Relaxed crystal structures

BaTe (Pm-3m), relaxed in r2SCAN+rVV10:
{"group": "Pm-3m", "cell": {"a": 4.211}, "sites": [["Ba", "1a", 0, 0, 0], ["Te", "1b", 0.5, 0.5, 0.5]]}

AgMgInTe3 (Cm), relaxed in r2SCAN+rVV10:
{"group": "Im", "cell": {"a": 13.637, "b": 4.558, "c": 6.463, "beta": 89.86}, "sites": [["Mg", "2a", 0, 0, 0], ["Ag", "2a", 0.3355, 0, 0.0044], ["In", "2a", 0.6713, 0, -0.0153], ["Te", "2a", 0.0007, 0.5, 0.2463], ["Te", "2a", 0.3384, 0.5, 0.2448], ["Te", "2a", 0.6694, 0.5, 0.2494]]}

CsInTe2 (I-4m2), relaxed in r2SCAN+rVV10:
{"group": "I-4m2", "cell": {"a": 4.45, "c": 15.96}, "sites": [["Cs", "2a", 0, 0, 0], ["In", "2c", 0, 0.5, 0.25], ["Te", "4e", 0, 0, 0.3578]]}

CsInTe2 (I-4m2), relaxed in r2SCAN:
{"group": "I-4m2", "cell": {"a": 4.489, "c": 16.167}, "sites": [["Cs", "2a", 0, 0, 0], ["In", "2c", 0, 0.5, 0.25], ["Te", "4e", 0, 0, 0.3562]]}
